Relaxed structures from a DFT study of Ni on Si's site at the 30° Shockley partial in Si (Fd-3m)

They can include metastable forms and reference structures, such as a clean host or a free molecule. Learned potentials proposed many of the starting structures, and made any amorphous part.

The defect in the dipole's cell (NiSi575), relaxed in r2SCAN:
576
Lattice="20.5541 -18.8822 0.9265 19.5229 18.8822 -0.7957 0 0 15.3992" pbc="T T T"
Si 11.983 6.655 -0.265
Si 11.989 9.037 -0.31
Si 27.568 9.822 -0.276
Si 25.393 6.654 -0.192
Si 25.367 9.007 -0.194
Si 14.231 9.813 -0.197
Si 14.253 12.18 -0.175
Si 16.554 3.532 -0.082
Si 23.238 3.521 -0.079
Si 16.501 5.889 -0.148
Si 23.18 5.874 -0.131
Si 18.728 6.666 -0.123
Si 18.707 9.023 -0.138
Si 20.931 9.803 -0.137
Si 20.938 12.161 -0.107
Si 23.158 12.945 -0.136
Si 16.496 12.954 -0.114
Si 23.191 15.303 -0.069
Si 21.028 2.737 -0.047
Si 16.552 15.314 -0.042
Si 18.794 16.105 -0.019
Si 12.381 -0.41 0.143
Si 18.928 -0.398 0.084
Si 14.554 0.391 0.072
Si 21.139 0.383 0.062
Si 12.423 -2.777 0.267
Si 25.735 -2.776 0.287
Si 28.086 -6.665 0.426
Si 10.288 -6.035 0.431
Si 10.284 -3.726 0.435
Si 8.048 -6.728 0.549
Si 30.317 -5.843 0.536
Si 30.317 -3.453 0.498
Si 5.875 -2.774 0.667
Si 32.589 -2.722 0.845
Si 5.949 -0.392 0.846
Si 3.783 0.408 0.937
Si 39.527 -0.407 1.056
Si 37.329 0.397 1.101
Si 4.06 2.763 1.161
Si 6.33 3.529 1.245
Si 32.803 -0.378 1.271
Si 6.375 5.894 1.324
Si 33.106 3.603 1.417
Si 33.129 5.942 1.466
Si 8.625 6.646 1.526
Si 30.9 2.855 1.621
Si 28.703 6.699 1.582
Si 28.688 9.042 1.615
Si 10.875 9.838 1.594
Si 9.185 -0.623 1.719
Si 10.951 2.696 1.685
Si 26.579 3.467 1.723
Si 26.522 5.843 1.7
Si 13.136 5.884 1.687
Si 15.356 9.031 1.741
Si 24.256 9.793 1.739
Si 24.363 2.726 1.842
Si 13.175 3.519 1.767
Si 19.846 5.878 1.81
Si 15.368 6.669 1.763
Si 22.064 6.659 1.794
Si 22.039 9.013 1.783
Si 17.589 9.809 1.785
Si 24.254 12.143 1.77
Si 17.604 12.169 1.813
Si 19.834 12.951 1.827
Si 28.816 -0.419 1.949
Si 17.684 2.744 1.866
Si 19.903 3.523 1.867
Si 19.883 15.309 1.898
Si 22.109 16.105 1.88
Si 15.602 -0.398 2.045
Si 22.273 -0.41 1.988
Si 11.247 0.369 2.04
Si 17.81 0.391 2.006
Si 24.477 0.374 1.962
Si 17.953 -16.118 2.084
Si 20.181 -15.323 2.072
Si 20.234 -12.966 2.147
Si 20.173 -3.54 2.123
Si 15.726 -2.753 2.132
Si 22.39 -2.761 2.135
Si 15.817 -12.16 2.196
Si 22.464 -12.182 2.168
Si 15.819 -9.811 2.225
Si 22.482 -9.823 2.201
Si 18.034 -9.029 2.192
Si 18.012 -6.675 2.182
Si 24.703 -6.686 2.236
Si 13.57 -5.907 2.24
Si 20.229 -5.894 2.177
Si 13.528 -3.553 2.193
Si 26.899 -3.541 2.248
Si 11.386 -9.071 2.337
Si 24.715 -9.046 2.253
Si 26.935 -5.901 2.323
Si 9.168 -2.883 2.326
Si 30.869 0.599 2.253
Si 29.199 -9.854 2.415
Si 11.374 -6.731 2.365
Si 29.127 -2.728 2.362
Si 31.45 -6.663 2.488
Si 6.941 -5.956 2.493
Si 6.959 -3.617 2.543
Si 33.698 -5.906 2.671
Si 33.743 -3.542 2.745
Si 7.251 0.365 2.697
Si 36.009 -2.775 2.82
Si 2.708 -0.407 2.852
Si 0.515 0.398 2.9
Si 36.279 -0.419 3.03
Si 34.114 0.383 3.113
Si 7.475 2.706 3.153
Si 34.196 2.763 3.291
Si 32.026 6.716 3.41
Si 9.747 3.433 3.541
Si 29.791 3.71 3.51
Si 9.752 5.825 3.485
Si 29.787 6.02 3.522
Si 11.992 9.03 3.547
Si 11.988 6.65 3.588
Si 25.405 6.647 3.637
Si 25.375 9.004 3.643
Si 27.582 9.807 3.566
Si 14.32 2.741 3.735
Si 27.657 2.752 3.686
Si 16.496 5.885 3.705
Si 23.188 5.874 3.713
Si 18.724 6.664 3.729
Si 18.706 9.022 3.713
Si 14.231 9.813 3.657
Si 20.931 9.804 3.712
Si 14.252 12.182 3.683
Si 20.942 12.163 3.741
Si 23.165 12.948 3.711
Si 16.494 12.953 3.744
Si 27.694 0.387 3.837
Si 21.034 2.737 3.799
Si 16.549 3.526 3.772
Si 23.244 3.52 3.765
Si 16.546 15.312 3.819
Si 23.211 15.307 3.777
Si 18.786 16.104 3.839
Si 18.957 -0.397 3.927
Si 25.524 -0.409 3.933
Si 21.16 0.385 3.907
Si 21.269 -16.117 3.99
Si 16.879 -15.315 4.034
Si 23.513 -15.324 4.019
Si 19.056 -2.75 4.037
Si 14.447 0.39 3.956
Si 16.914 -12.958 4.103
Si 23.572 -12.965 4.096
Si 19.134 -12.173 4.081
Si 19.143 -9.817 4.114
Si 21.366 -9.036 4.122
Si 21.347 -6.679 4.111
Si 16.902 -5.891 4.108
Si 23.573 -5.902 4.145
Si 16.848 -3.539 4.058
Si 23.522 -3.547 4.082
Si 12.417 -2.773 4.124
Si 25.741 -2.755 4.13
Si 12.232 -0.426 4.05
Si 25.815 -12.19 4.166
Si 12.507 -9.834 4.235
Si 25.841 -9.823 4.192
Si 14.712 -9.028 4.159
Si 14.692 -6.679 4.154
Si 28.082 -9.044 4.313
Si 28.091 -6.666 4.272
Si 10.245 -5.915 4.286
Si 10.225 -3.554 4.297
Si 30.347 -3.467 4.33
Si 8.045 -6.727 4.397
Si 30.33 -5.851 4.377
Si 5.914 -2.792 4.51
Si 6.123 -0.429 4.636
Si 32.63 -2.737 4.668
Si 3.912 0.39 4.744
Si 30.931 0.611 4.706
Si 39.492 -0.409 4.948
Si 32.983 -0.403 5.012
Si 37.303 0.397 5.007
Si 4.078 2.754 5.001
Si 6.343 3.518 5.079
Si 33.133 3.617 5.234
Si 6.383 5.887 5.166
Si 30.934 2.869 5.341
Si 33.14 5.954 5.31
Si 8.629 6.646 5.372
Si 10.873 9.843 5.446
Si 13.125 5.877 5.546
Si 28.695 6.732 5.479
Si 28.687 9.065 5.488
Si 10.923 2.683 5.551
Si 13.159 3.506 5.624
Si 26.542 3.548 5.604
Si 26.502 5.899 5.573
Si 15.362 6.662 5.615
Si 22.07 6.657 5.641
Si 15.354 9.026 5.593
Si 22.041 9.011 5.631
Si 17.589 9.805 5.636
Si 24.258 9.787 5.582
Si 24.251 12.138 5.619
Si 28.99 -0.364 5.679
Si 17.693 2.745 5.714
Si 24.348 2.742 5.704
Si 19.911 3.524 5.716
Si 19.851 5.879 5.658
Si 17.607 12.165 5.665
Si 19.838 12.95 5.677
Si 19.889 15.308 5.745
Si 22.118 16.104 5.723
Si 17.844 0.394 5.84
Si 24.439 0.39 5.846
Si 17.953 -16.115 5.944
Si 20.18 -15.318 5.93
Si 15.643 -0.397 5.857
Si 22.248 -0.404 5.865
Si 20.234 -12.96 6
Si 15.826 -12.152 6.041
Si 22.464 -12.174 6.021
Si 18.039 -9.024 6.043
Si 18.014 -6.671 6.036
Si 20.231 -5.89 6.03
Si 13.536 -3.552 6.043
Si 20.177 -3.536 5.975
Si 15.734 -2.751 5.976
Si 22.393 -2.755 5.987
Si 11.092 0.35 5.99
Si 15.823 -9.804 6.075
Si 22.486 -9.814 6.051
Si 24.72 -9.034 6.104
Si 24.715 -6.671 6.084
Si 13.577 -5.905 6.084
Si 26.919 -3.512 6.087
Si 11.389 -9.063 6.163
Si 11.38 -6.727 6.167
Si 26.949 -5.88 6.165
Si 29.154 -2.689 6.164
Si 29.2 -9.853 6.265
Si 31.445 -6.657 6.343
Si 6.936 -5.961 6.346
Si 9.142 -2.873 6.303
Si 6.941 -3.623 6.42
Si 33.691 -5.899 6.528
Si 33.731 -3.532 6.609
Si 35.993 -2.766 6.678
Si 2.766 -0.407 6.659
Si 0.57 0.397 6.724
Si 7.088 0.394 6.65
Si 36.165 -0.401 6.917
Si 9.14 -0.62 6.959
Si 33.968 0.426 7.007
Si 7.446 2.725 7.024
Si 34.163 2.789 7.144
Si 29.847 3.576 7.328
Si 9.744 5.833 7.34
Si 32.032 6.726 7.255
Si 9.732 3.444 7.398
Si 29.829 5.929 7.357
Si 11.98 6.661 7.443
Si 11.985 9.047 7.405
Si 27.568 9.828 7.421
Si 27.665 2.776 7.517
Si 25.386 6.674 7.505
Si 25.364 9.021 7.503
Si 14.23 9.815 7.507
Si 14.25 12.182 7.532
Si 27.837 0.431 7.588
Si 14.335 2.74 7.581
Si 16.557 3.533 7.62
Si 23.238 3.525 7.627
Si 16.503 5.889 7.554
Si 23.18 5.878 7.571
Si 18.73 6.666 7.578
Si 18.709 9.023 7.563
Si 20.934 9.802 7.563
Si 20.939 12.16 7.593
Si 23.16 12.941 7.563
Si 16.494 12.955 7.591
Si 23.192 15.299 7.632
Si 25.64 -0.391 7.739
Si 21.031 2.739 7.657
Si 16.549 15.315 7.665
Si 18.793 16.105 7.686
Si 21.285 -16.117 7.835
Si 12.382 -0.409 7.844
Si 18.942 -0.394 7.8
Si 14.555 0.392 7.774
Si 21.157 0.387 7.789
Si 16.864 -15.313 7.887
Si 23.526 -15.324 7.861
Si 23.579 -12.964 7.941
Si 19.133 -12.171 7.933
Si 16.847 -3.532 7.911
Si 23.54 -3.532 7.929
Si 19.058 -2.748 7.891
Si 16.911 -12.955 7.954
Si 25.822 -12.192 8.011
Si 19.147 -9.813 7.964
Si 25.844 -9.822 8.039
Si 14.71 -9.027 8.01
Si 21.371 -9.029 7.973
Si 14.686 -6.677 8.007
Si 21.358 -6.672 7.96
Si 16.897 -5.886 7.96
Si 23.584 -5.89 7.992
Si 12.423 -2.776 7.967
Si 25.765 -2.741 7.974
Si 12.496 -9.811 8.084
Si 28.088 -6.655 8.121
Si 10.289 -6.032 8.13
Si 10.284 -3.724 8.134
Si 28.082 -9.037 8.161
Si 8.048 -6.723 8.247
Si 30.32 -5.823 8.225
Si 30.325 -3.432 8.175
Si 5.875 -2.775 8.368
Si 32.598 -2.711 8.528
Si 5.948 -0.394 8.547
Si 3.782 0.408 8.64
Si 39.531 -0.408 8.772
Si 37.334 0.397 8.826
Si 32.844 -0.366 8.927
Si 4.061 2.764 8.863
Si 6.33 3.531 8.946
Si 6.375 5.897 9.024
Si 33.122 3.626 9.104
Si 33.14 5.961 9.161
Si 8.625 6.654 9.226
Si 30.907 2.921 9.288
Si 28.705 6.73 9.287
Si 28.69 9.065 9.318
Si 10.863 9.872 9.304
Si 9.184 -0.623 9.416
Si 10.951 2.696 9.384
Si 26.557 3.559 9.445
Si 13.136 5.884 9.389
Si 26.512 5.907 9.416
Si 15.356 9.033 9.443
Si 24.258 9.792 9.444
Si 13.175 3.52 9.467
Si 19.848 5.879 9.512
Si 15.369 6.67 9.463
Si 22.066 6.66 9.498
Si 22.041 9.013 9.485
Si 17.59 9.809 9.486
Si 24.255 12.143 9.471
Si 17.604 12.17 9.516
Si 19.835 12.951 9.528
Si 28.847 -0.342 9.568
Si 17.687 2.745 9.567
Si 24.371 2.743 9.553
Si 19.906 3.524 9.571
Si 19.882 15.309 9.601
Si 22.109 16.103 9.581
Si 15.604 -0.397 9.747
Si 22.338 -0.393 9.712
Si 11.246 0.369 9.739
Si 17.813 0.392 9.713
Si 24.57 0.395 9.695
Si 17.959 -16.116 9.786
Si 20.186 -15.32 9.774
Si 20.238 -12.962 9.848
Si 20.193 -3.527 9.824
Si 15.729 -2.751 9.832
Si 22.416 -2.747 9.838
Si 30.909 0.655 9.807
Si 22.468 -12.176 9.869
Si 15.827 -12.148 9.894
Si 15.827 -9.8 9.924
Si 22.488 -9.815 9.901
Si 18.043 -9.019 9.891
Si 18.023 -6.665 9.882
Si 24.715 -6.67 9.934
Si 13.573 -5.901 9.941
Si 20.241 -5.882 9.877
Si 13.529 -3.549 9.893
Si 26.916 -3.51 9.943
Si 11.391 -9.059 10.039
Si 24.721 -9.034 9.952
Si 26.945 -5.876 10.018
Si 9.169 -2.884 10.026
Si 29.13 -2.657 10.025
Si 29.198 -9.843 10.116
Si 11.377 -6.722 10.066
Si 31.427 -6.611 10.205
Si 6.942 -5.958 10.194
Si 6.96 -3.619 10.243
Si 33.688 -5.892 10.374
Si 33.723 -3.528 10.45
Si 7.253 0.365 10.396
Si 35.995 -2.771 10.524
Si 2.71 -0.409 10.557
Si 0.517 0.398 10.61
Si 36.245 -0.416 10.748
Si 34.063 0.387 10.829
Si 7.476 2.707 10.853
Si 34.188 2.765 10.983
Si 32.038 6.73 11.108
Si 9.747 3.435 11.24
Si 29.809 3.751 11.198
Si 9.752 5.828 11.184
Si 29.801 6.052 11.222
Si 11.987 9.041 11.244
Si 11.986 6.657 11.285
Si 27.584 9.809 11.275
Si 14.32 2.739 11.433
Si 27.678 2.806 11.36
Si 16.497 5.885 11.404
Si 23.19 5.876 11.419
Si 18.724 6.664 11.428
Si 25.404 6.66 11.363
Si 18.707 9.022 11.412
Si 25.374 9.013 11.358
Si 14.228 9.82 11.356
Si 20.932 9.804 11.413
Si 14.244 12.19 11.383
Si 20.944 12.162 11.441
Si 23.167 12.947 11.412
Si 16.489 12.956 11.444
Si 21.04 2.74 11.503
Si 16.548 3.527 11.471
Si 23.25 3.522 11.475
Si 16.537 15.316 11.521
Si 23.213 15.306 11.477
Si 18.779 16.105 11.539
Si 18.972 -0.394 11.626
Si 21.182 0.388 11.61
Si 27.929 0.468 11.565
Si 21.27 -16.116 11.692
Si 16.875 -15.316 11.731
Si 23.514 -15.321 11.721
Si 19.063 -2.747 11.735
Si 12.229 -0.427 11.749
Si 25.7 -0.375 11.683
Si 14.443 0.388 11.653
Si 16.914 -12.958 11.802
Si 23.574 -12.961 11.796
Si 19.134 -12.17 11.781
Si 19.147 -9.811 11.813
Si 21.372 -9.027 11.822
Si 21.36 -6.667 11.811
Si 16.907 -5.887 11.807
Si 23.589 -5.884 11.845
Si 16.854 -3.535 11.756
Si 23.554 -3.523 11.784
Si 12.416 -2.773 11.824
Si 25.785 -2.729 11.845
Si 25.817 -12.184 11.866
Si 12.515 -9.823 11.935
Si 25.843 -9.814 11.892
Si 14.718 -9.021 11.859
Si 14.697 -6.674 11.854
Si 28.082 -9.03 12.013
Si 28.088 -6.645 11.973
Si 10.245 -5.914 11.988
Si 10.225 -3.553 11.998
Si 8.046 -6.727 12.102
Si 30.296 -5.762 12.099
Si 30.288 -3.319 12.077
Si 5.916 -2.793 12.21
Si 30.75 0.596 12.225
Si 6.128 -0.43 12.335
Si 32.603 -2.721 12.376
Si 3.918 0.39 12.443
Si 32.847 -0.384 12.709
Si 39.477 -0.408 12.652
Si 37.28 0.397 12.717
Si 4.08 2.755 12.701
Si 6.344 3.52 12.778
Si 33.113 3.59 12.926
Si 6.384 5.889 12.864
Si 30.91 2.82 13.017
Si 33.128 5.934 13.008
Si 8.629 6.649 13.07
Si 10.868 9.857 13.139
Si 10.923 2.682 13.249
Si 13.126 5.874 13.239
Si 28.702 6.716 13.191
Si 28.69 9.055 13.195
Si 13.159 3.505 13.32
Si 26.571 3.511 13.317
Si 26.514 5.873 13.284
Si 15.361 6.663 13.312
Si 22.068 6.658 13.343
Si 15.353 9.027 13.289
Si 22.04 9.012 13.332
Si 17.588 9.805 13.334
Si 24.257 9.79 13.292
Si 24.251 12.14 13.325
Ni 29.024 -0.355 13.368
Si 17.691 2.745 13.412
Si 24.364 2.734 13.407
Si 19.908 3.525 13.415
Si 19.85 5.879 13.358
Si 17.607 12.165 13.361
Si 19.838 12.95 13.374
Si 19.889 15.308 13.442
Si 22.118 16.105 13.421
Si 17.837 0.393 13.529
Si 24.492 0.381 13.547
Si 17.944 -16.116 13.645
Si 20.174 -15.319 13.63
Si 15.638 -0.398 13.551
Si 22.282 -0.404 13.558
Si 20.232 -12.96 13.7
Si 15.817 -12.163 13.741
Si 22.463 -12.172 13.721
Si 18.035 -9.028 13.743
Si 18.014 -6.674 13.735
Si 20.232 -5.892 13.728
Si 13.535 -3.554 13.742
Si 20.18 -3.536 13.672
Si 15.733 -2.752 13.673
Si 22.399 -2.757 13.684
Si 11.091 0.35 13.69
Si 15.819 -9.812 13.774
Si 22.487 -9.812 13.751
Si 24.722 -9.029 13.804
Si 24.719 -6.663 13.787
Si 13.576 -5.907 13.783
Si 26.936 -3.497 13.809
Si 11.389 -9.068 13.865
Si 11.379 -6.731 13.868
Si 26.955 -5.871 13.874
Si 29.199 -9.849 13.962
Si 31.431 -6.635 14.034
Si 6.936 -5.96 14.049
Si 9.143 -2.872 14.004
Si 29.116 -2.532 14.002
Si 6.942 -3.623 14.122
Si 33.682 -5.891 14.228
Si 33.716 -3.524 14.312
Si 7.09 0.394 14.349
Si 35.978 -2.764 14.379
Si 2.769 -0.407 14.353
Si 0.573 0.397 14.416
Si 36.103 -0.395 14.611
Si 9.141 -0.62 14.661
Si 33.876 0.425 14.709
Si 7.447 2.725 14.723
Si 34.139 2.78 14.847
Si 29.849 3.497 15.035
Si 9.745 5.832 15.037
Si 32.022 6.701 14.956
Si 9.732 3.443 15.096
Si 29.828 5.871 15.062
Si 27.7 2.609 15.182
Si 27.895 0.188 15.257
Si 14.333 2.739 15.279
Si 21.283 -16.117 15.533
Si 25.633 -0.432 15.466
Si 16.846 -15.322 15.587
Si 23.524 -15.325 15.559
Si 23.578 -12.966 15.639
Si 19.124 -12.178 15.632
Si 23.515 -3.555 15.631
Si 16.842 -3.537 15.608
Si 19.052 -2.752 15.585
Si 16.901 -12.964 15.654
Si 25.82 -12.195 15.709
Si 19.14 -9.821 15.663
Si 25.842 -9.826 15.738
Si 14.703 -9.039 15.709
Si 21.364 -9.039 15.672
Si 14.681 -6.687 15.706
Si 21.347 -6.684 15.66
Si 16.892 -5.893 15.658
Si 23.572 -5.907 15.694
Si 12.49 -9.831 15.784
Si 28.081 -9.045 15.862
